Relaxed surfaces of Ta5H3 (P1)

Miller indices refer to the conventional cell with roughly a = 3.5 Å, b = 5.6 Å, c = 5.6 Å, alpha = 84.5°, beta = 72.3°, gamma = 72.7°. A slab's termination, or an adsorbate's site, needn't be the most stable one. Unless it was free, the lattice is the bulk crystal's, which may come from another functional.

A (10-1) slab (18 H and 30 Ta atoms), relaxed in RPBE with the first 28 atoms held:
48
Lattice="7.4773 0 0 -2.3983 11.0274 0 0 0 21.0423" pbc="T T F"
H 2.539 2.891 5.938
H 1.339 8.406 5.927
H -0.197 1.688 5.973
H 6.63 3.739 5.982
H -1.387 7.209 5.978
H 5.433 9.259 5.984
Ta 3.522 4.4 6.889
Ta 2.324 9.906 6.891
Ta 2.88 1.08 6.979
Ta 5.626 2.18 6.97
Ta 0.853 3.238 6.959
Ta -1.11 5.48 6.954
Ta 1.679 6.596 6.965
Ta 4.427 7.687 6.975
Ta -0.341 8.753 6.958
Ta -2.309 10.992 6.956
H 4.163 4.209 8.64
H 2.964 9.722 8.64
Ta 1.217 4.973 9.212
Ta 0.018 10.486 9.212
Ta 5.176 0.52 9.27
Ta 0.467 1.56 9.301
Ta 3.161 2.668 9.296
Ta 5.971 3.875 9.256
Ta 3.977 6.034 9.27
Ta -0.732 7.074 9.301
Ta 1.962 8.182 9.296
Ta 4.772 9.389 9.256
H 4.991 2.333 9.899
H 0.28 3.405 9.896
H 3.789 7.851 9.916
H -0.928 8.924 9.872
Ta 2.782 1.022 11.598
Ta 3.552 4.383 11.568
Ta -1.193 5.48 11.589
Ta 1.579 6.514 11.615
Ta -0.296 8.74 11.642
Ta 2.365 9.885 11.615
Ta -2.39 11.007 11.611
Ta 5.525 2.153 11.671
Ta 0.902 3.232 11.663
Ta 4.416 7.673 11.674
H 5.24 3.983 12.584
H 1.368 8.264 12.625
H 4.061 9.513 12.61
H 0.668 10.325 12.594
H 1.133 1.425 12.658
H 1.914 4.736 12.653

A (10-1) slab (18 H and 30 Ta atoms), relaxed in RPBE with the first 30 atoms held:
48
Lattice="7.4773 0 0 -2.3983 11.0274 0 0 0 21.0423" pbc="T T F"
H 2.545 2.809 5.894
H 1.869 4.841 5.945
H 1.339 8.362 5.891
H 4.099 9.471 5.947
H 5.264 3.971 5.963
Ta 2.777 1.115 6.909
Ta 5.616 2.118 6.884
Ta 0.89 3.273 6.907
Ta 3.557 4.394 6.931
Ta 6.286 5.459 6.943
Ta 1.582 6.566 6.926
Ta 4.397 7.618 6.873
Ta -0.35 8.658 6.92
Ta 2.426 9.894 6.916
Ta -2.366 10.989 6.934
H 0.583 10.298 7.331
H 4.972 2.339 8.64
H 3.773 7.852 8.64
H 0.256 3.412 8.677
H -0.943 8.926 8.677
Ta 0.467 1.56 9.242
Ta 3.161 2.668 9.246
Ta -0.732 7.074 9.242
Ta 1.962 8.182 9.246
Ta 5.176 0.52 9.273
Ta 5.971 3.875 9.286
Ta 1.217 4.973 9.33
Ta 3.977 6.034 9.273
Ta 4.772 9.389 9.286
Ta 0.018 10.486 9.33
H 4.148 4.21 9.881
H 2.947 9.728 9.865
Ta 4.418 7.689 11.532
Ta 2.876 1.05 11.588
Ta 5.628 2.177 11.575
Ta 0.844 3.252 11.591
Ta 3.535 4.36 11.649
Ta -1.118 5.524 11.602
Ta 1.681 6.581 11.575
Ta -0.326 8.792 11.594
Ta 2.41 9.884 11.642
Ta -2.32 11.004 11.584
H -0.187 1.707 12.575
H 2.514 2.883 12.617
H 6.614 3.758 12.552
H -1.42 7.317 12.601
H 1.356 8.383 12.605
H -0.639 10.596 12.602

A (10-1) slab with OH added as an adsorbate (19 H, 1 O and 30 Ta atoms), relaxed in RPBE with the first 28 atoms held:
50
Lattice="7.4773 0 0 -2.3983 11.0274 0 0 0 21.0423" pbc="T T F"
H 2.539 2.891 5.938
H 1.339 8.406 5.927
H -0.197 1.688 5.973
H 6.63 3.739 5.982
H -1.387 7.209 5.978
H 5.433 9.259 5.984
Ta 3.522 4.4 6.889
Ta 2.324 9.906 6.891
Ta 2.88 1.08 6.979
Ta 5.626 2.18 6.97
Ta 0.853 3.238 6.959
Ta -1.11 5.48 6.954
Ta 1.679 6.596 6.965
Ta 4.427 7.687 6.975
Ta -0.341 8.753 6.958
Ta -2.309 10.992 6.956
H 4.163 4.209 8.64
H 2.964 9.722 8.64
Ta 1.217 4.973 9.212
Ta 0.018 10.486 9.212
Ta 5.176 0.52 9.27
Ta 0.467 1.56 9.301
Ta 3.161 2.668 9.296
Ta 5.971 3.875 9.256
Ta 3.977 6.034 9.27
Ta -0.732 7.074 9.301
Ta 1.962 8.182 9.296
Ta 4.772 9.389 9.256
H 4.987 2.335 9.914
H 0.272 3.414 9.862
H 3.794 7.85 9.87
H -0.927 8.919 9.87
Ta 2.767 0.999 11.617
Ta 0.913 3.246 11.63
Ta 3.581 4.384 11.621
Ta -1.192 5.49 11.633
Ta 1.617 6.526 11.604
Ta -0.374 8.78 11.65
Ta 2.337 9.891 11.596
Ta -2.378 10.995 11.586
Ta 5.621 2.163 11.667
Ta 4.264 7.688 11.661
H 2.573 2.755 12.622
H 5.267 3.978 12.632
H 1.879 4.812 12.621
H 4.085 9.544 12.552
H 2.578 7.986 12.653
H 0.705 10.26 12.666
O -0.075 6.98 13.003
H -0.031 6.937 13.973

A (10-1) slab with OH added as an adsorbate (19 H, 1 O and 30 Ta atoms), relaxed in RPBE with the first 30 atoms held:
50
Lattice="7.4773 0 0 -2.3983 11.0274 0 0 0 21.0423" pbc="T T F"
H 2.545 2.809 5.894
H 1.869 4.841 5.945
H 1.339 8.362 5.891
H 4.099 9.471 5.947
H 5.264 3.971 5.963
Ta 2.777 1.115 6.909
Ta 5.616 2.118 6.884
Ta 0.89 3.273 6.907
Ta 3.557 4.394 6.931
Ta 6.286 5.459 6.943
Ta 1.582 6.566 6.926
Ta 4.397 7.618 6.873
Ta -0.35 8.658 6.92
Ta 2.426 9.894 6.916
Ta -2.366 10.989 6.934
H 0.583 10.298 7.331
H 4.972 2.339 8.64
H 3.773 7.852 8.64
H 0.256 3.412 8.677
H -0.943 8.926 8.677
Ta 0.467 1.56 9.242
Ta 3.161 2.668 9.246
Ta -0.732 7.074 9.242
Ta 1.962 8.182 9.246
Ta 5.176 0.52 9.273
Ta 5.971 3.875 9.286
Ta 1.217 4.973 9.33
Ta 3.977 6.034 9.273
Ta 4.772 9.389 9.286
Ta 0.018 10.486 9.33
H 4.149 4.204 9.84
H 2.948 9.723 9.89
Ta 2.804 1.091 11.556
Ta 5.586 2.175 11.6
Ta 0.829 3.253 11.587
Ta 3.568 4.385 11.622
Ta 6.278 5.465 11.59
Ta 1.674 6.627 11.625
Ta 4.414 7.678 11.565
Ta -0.338 8.767 11.588
Ta -2.304 11.011 11.578
Ta 2.338 9.889 11.658
H 5.411 9.256 12.537
H 5.865 0.372 12.591
H 3.878 2.571 12.595
H 6.639 3.659 12.615
H -1.388 7.203 12.557
H 1.294 8.457 12.678
O 1.863 4.797 12.973
H 1.876 4.784 13.944

A (10-1) slab (18 H and 30 Ta atoms), relaxed in RPBE with the first 28 atoms held:
48
Lattice="7.4773 0 0 -2.3983 11.0274 0 0 0 21.0423" pbc="T T F"
H 2.539 2.891 5.938
H 1.339 8.406 5.927
H -0.197 1.688 5.973
H 6.63 3.739 5.982
H -1.387 7.209 5.978
H 5.433 9.259 5.984
Ta 3.522 4.4 6.889
Ta 2.324 9.906 6.891
Ta 2.88 1.08 6.979
Ta 5.626 2.18 6.97
Ta 0.853 3.238 6.959
Ta -1.11 5.48 6.954
Ta 1.679 6.596 6.965
Ta 4.427 7.687 6.975
Ta -0.341 8.753 6.958
Ta -2.309 10.992 6.956
H 4.163 4.209 8.64
H 2.964 9.722 8.64
Ta 1.217 4.973 9.212
Ta 0.018 10.486 9.212
Ta 5.176 0.52 9.27
Ta 0.467 1.56 9.301
Ta 3.161 2.668 9.296
Ta 5.971 3.875 9.256
Ta 3.977 6.034 9.27
Ta -0.732 7.074 9.301
Ta 1.962 8.182 9.296
Ta 4.772 9.389 9.256
H 4.983 2.336 9.931
H 0.273 3.413 9.868
H 3.787 7.848 9.897
H -0.922 8.918 9.889
Ta 2.741 1.012 11.615
Ta 0.889 3.247 11.647
Ta 3.554 4.378 11.61
Ta 6.274 5.489 11.611
Ta 1.569 6.548 11.589
Ta 2.354 9.913 11.587
Ta -2.372 10.976 11.558
Ta 5.624 2.161 11.686
Ta 4.332 7.67 11.666
Ta -0.34 8.758 11.665
H 5.842 0.345 12.608
H 2.554 2.765 12.618
H 5.239 3.995 12.611
H 1.859 4.828 12.589
H 0.698 10.262 12.649
H -0.088 6.944 12.655
